Relaxed surfaces of Ta13SbC12 (R-3m)

Miller indices refer to the conventional cell with roughly a = 3.2 Å, c = 106.7 Å. A slab's termination, or an adsorbate's site, needn't be the most stable one. Unless it was free, the lattice is the bulk crystal's, which may come from another functional.

A (0001) slab (24 C, 2 Sb and 26 Ta atoms), relaxed in r2SCAN:
52
Lattice="3.1586 0 0 0 5.4708 0 0 0 50.4639" pbc="T T F"
Sb 0 5.421 7.623
Ta 1.579 0.96 9.872
Ta 0 3.624 9.883
C 1.579 4.577 11.002
C 0 1.81 11.073
Ta 1.579 2.736 12.335
Ta 0 5.461 12.327
C 1.579 0.909 13.635
C 0 3.646 13.645
Ta 0 1.831 14.957
Ta 1.579 4.552 14.964
C 0 0 16.214
C 1.579 2.732 16.218
Ta 1.579 0.914 17.491
Ta 0 3.64 17.495
C 0 1.822 18.8
C 1.579 4.559 18.796
Ta 1.579 2.733 20.09
Ta 0 5.468 20.089
C 1.579 0.911 21.37
C 0 3.647 21.369
Ta 0 1.826 22.653
Ta 1.579 4.558 22.654
C 0 0 23.944
C 1.579 2.734 23.944
Ta 1.579 0.912 25.232
Ta 0 3.647 25.232
C 0 1.823 26.52
C 1.579 4.56 26.519
Ta 1.579 2.736 27.81
Ta 0 5.469 27.811
C 1.579 0.913 29.094
C 0 3.647 29.095
Ta 0 1.826 30.375
Ta 1.579 4.561 30.374
C 0 0.002 31.664
C 1.579 2.735 31.668
Ta 1.579 0.91 32.973
Ta 0 3.654 32.969
C 1.579 4.562 34.246
C 0 1.823 34.25
Ta 1.579 2.742 35.5
Ta 0 5.463 35.507
C 1.579 0.914 36.828
C 0 3.648 36.819
Ta 0 1.833 38.137
Ta 1.579 4.558 38.129
C 0 0.014 39.391
C 1.579 2.718 39.462
Ta 1.579 0.863 40.591
Ta 0 3.671 40.581
Sb 0 1.874 42.841

A (0 1 -1 11) slab (48 C, 4 Sb and 52 Ta atoms), relaxed in r2SCAN with the first 41 atoms held:
104
Lattice="3.1586 0 0 1.5793 36.9511 0 0 0 25.2159" pbc="T T F"
Ta 3.159 2.983 10.864
C 3.159 9.695 10.862
C 1.579 19.86 10.887
Ta 1.579 26.554 10.88
C 1.579 33.241 10.871
C 1.579 1.489 11.39
Ta 1.579 8.21 11.391
Ta 3.159 18.346 11.407
C 3.159 25.068 11.408
Ta 3.159 31.754 11.399
Ta 0 0.002 11.918
C 3.159 6.696 11.911
C 1.579 16.862 11.936
Ta 1.579 23.573 11.934
C 1.579 30.266 11.927
Ta 1.579 5.187 12.433
C 3.159 35.47 12.447
Ta 3.159 15.504 12.501
C 3.159 22.087 12.462
Ta 3.159 28.781 12.455
Sb 1.579 12.907 12.715
Ta 3.159 10.31 12.93
C 3.159 3.727 12.968
Ta 1.579 20.627 12.998
C 1.579 27.296 12.984
Ta 1.579 33.985 12.976
Ta 1.579 2.241 13.497
C 1.579 8.952 13.495
C 3.159 19.118 13.52
Ta 3.159 25.812 13.513
C 3.159 32.499 13.504
C 3.159 0.746 14.023
Ta 3.159 7.468 14.024
Ta 1.579 17.604 14.04
C 1.579 24.325 14.041
Ta 1.579 31.011 14.032
C 1.579 5.954 14.544
C 3.159 16.12 14.569
Ta 3.159 22.831 14.567
C 3.159 29.524 14.56
Ta 3.159 36.211 14.551
Sb 1.579 12.417 5.264
Ta 3.158 11.586 7.5
C 3.158 4.995 7.846
C 1.579 28.555 7.854
Ta 1.58 21.962 7.983
Ta 1.579 35.391 7.958
C 1.579 10.35 8.167
C 3.159 20.557 8.193
C 3.159 34.01 8.162
Ta 1.579 3.775 8.351
Ta 3.158 27.341 8.369
C 3.159 2.151 8.711
C 1.58 25.717 8.741
Ta 3.158 8.976 8.912
Ta 1.579 19.142 8.927
Ta 1.579 32.566 8.899
C 3.159 17.549 9.242
C 3.158 31.068 9.227
Ta 1.579 0.84 9.304
C 1.579 7.481 9.253
Sb 3.161 13.671 9.339
Ta 3.159 24.391 9.319
Ta 3.159 6.014 9.621
Ta 1.579 29.599 9.621
C 1.579 36.208 9.838
Ta 1.579 16.264 9.86
C 1.579 22.819 9.855
C 1.579 4.497 10.319
Ta 1.579 11.175 10.317
C 3.158 28.073 10.331
Ta 3.159 21.358 10.41
Ta 3.159 34.729 10.405
Ta 3.158 4.426 15.017
Ta 1.579 28.037 15.026
Ta 1.575 14.692 15.121
C 1.579 21.323 15.108
C 1.579 34.69 15.099
C 1.579 2.972 15.569
Ta 1.582 9.43 15.633
C 3.159 26.559 15.593
Ta 3.158 19.815 15.802
Ta 3.159 33.164 15.808
Ta 3.159 1.41 16.113
Ta 1.579 24.978 16.126
C 3.161 8.127 16.223
C 1.578 18.354 16.177
C 1.579 31.696 16.204
Ta 1.58 6.604 16.515
Ta 3.157 16.884 16.517
Ta 3.159 30.198 16.531
Sb 3.184 11.595 16.607
C 1.579 0.085 16.688
C 3.158 23.668 16.723
Ta 1.58 22.045 17.077
Ta 1.579 35.416 17.062
C 3.159 5.18 17.249
C 1.578 15.5 17.312
C 1.579 28.754 17.269
Ta 1.58 3.791 17.457
Ta 3.159 14.15 17.464
Ta 3.158 27.374 17.474
C 3.158 20.824 17.584
C 3.159 34.203 17.578

A (01-18) slab (48 C, 4 Sb and 52 Ta atoms), relaxed in r2SCAN with the first 39 atoms held:
104
Lattice="3.1586 0 0 0 36.3042 0 0 0 25.4778" pbc="T T F"
C 0 34.309 10.764
C 1.579 3.232 10.905
C 0 8.465 11.048
Ta 1.579 22.383 11.11
C 1.579 13.714 11.194
Ta 0 27.634 11.256
Ta 1.579 32.866 11.399
Ta 0 1.79 11.54
Ta 1.579 7.021 11.682
C 0 20.941 11.745
Ta 0 12.272 11.829
C 1.579 26.191 11.891
C 0 31.423 12.034
C 1.579 0.346 12.175
C 0 5.569 12.315
Ta 1.579 19.628 12.407
C 1.579 10.8 12.457
Ta 0 24.773 12.531
Ta 1.579 29.981 12.669
Sb 0 17.053 12.809
Ta 0 35.205 12.809
Ta 1.579 4.124 12.95
Ta 0 9.333 13.087
Ta 1.579 14.478 13.212
C 1.579 23.306 13.161
C 0 28.537 13.303
C 1.579 33.76 13.444
C 0 2.683 13.585
C 1.579 7.915 13.727
Ta 0 21.833 13.79
C 0 13.165 13.873
Ta 1.579 27.085 13.936
Ta 0 32.316 14.078
Ta 1.579 1.24 14.22
Ta 0 6.472 14.362
C 1.579 20.391 14.425
Ta 1.579 11.723 14.508
C 0 25.641 14.571
C 1.579 30.874 14.713
Sb 0 16.056 5.414
Ta 1.579 15.35 7.693
Ta 0 36.24 7.694
Ta 1.579 5.174 7.849
Ta 0 10.411 7.982
C 1.579 24.141 7.968
C 1.579 34.886 7.998
C 0 3.799 8.13
C 0 29.465 8.084
C 1.579 9.044 8.275
C 0 14.155 8.44
Ta 0 22.984 8.563
Ta 1.579 28.285 8.675
Ta 0 33.509 8.845
Ta 1.579 2.443 8.916
Ta 0 7.678 9.059
C 1.579 21.33 9.08
Ta 1.579 12.855 9.239
C 0 26.737 9.219
C 1.579 32.036 9.281
Sb 1.579 17.529 9.396
C 0 0.908 9.491
C 1.579 6.147 9.641
Ta 1.579 25.322 9.658
C 0 11.357 9.815
Ta 0 20.123 9.763
Ta 0 30.611 9.783
Ta 1.579 35.775 10.193
Ta 0 4.693 10.332
Ta 1.579 9.909 10.46
Ta 0 15.146 10.548
C 0 23.855 10.472
C 1.579 29.111 10.591
C 0 36.066 14.883
C 1.579 5.001 15.008
Ta 0 19.014 15.094
C 0 10.232 15.15
Ta 1.579 24.202 15.167
Ta 0 29.408 15.285
Ta 1.579 34.562 15.687
Ta 0 3.515 15.806
C 0 22.77 15.799
Ta 0 13.872 15.924
Ta 1.579 8.746 15.958
C 1.579 27.973 15.981
C 0 33.143 16.196
C 1.579 2.109 16.256
C 0 7.357 16.399
Ta 1.579 21.312 16.373
C 1.579 12.629 16.57
Ta 0 26.446 16.558
Ta 1.579 31.672 16.632
Ta 0 0.574 16.805
Sb 1.579 16.084 16.78
Ta 1.579 5.802 16.94
Ta 0 11.054 17.076
C 0 20.002 17.221
C 1.579 25.084 17.346
C 1.579 35.698 17.395
C 0 4.634 17.531
Ta 1.579 18.67 17.494
C 0 30.297 17.483
Ta 0 23.725 17.645
C 1.579 9.876 17.663
Ta 1.579 28.943 17.782
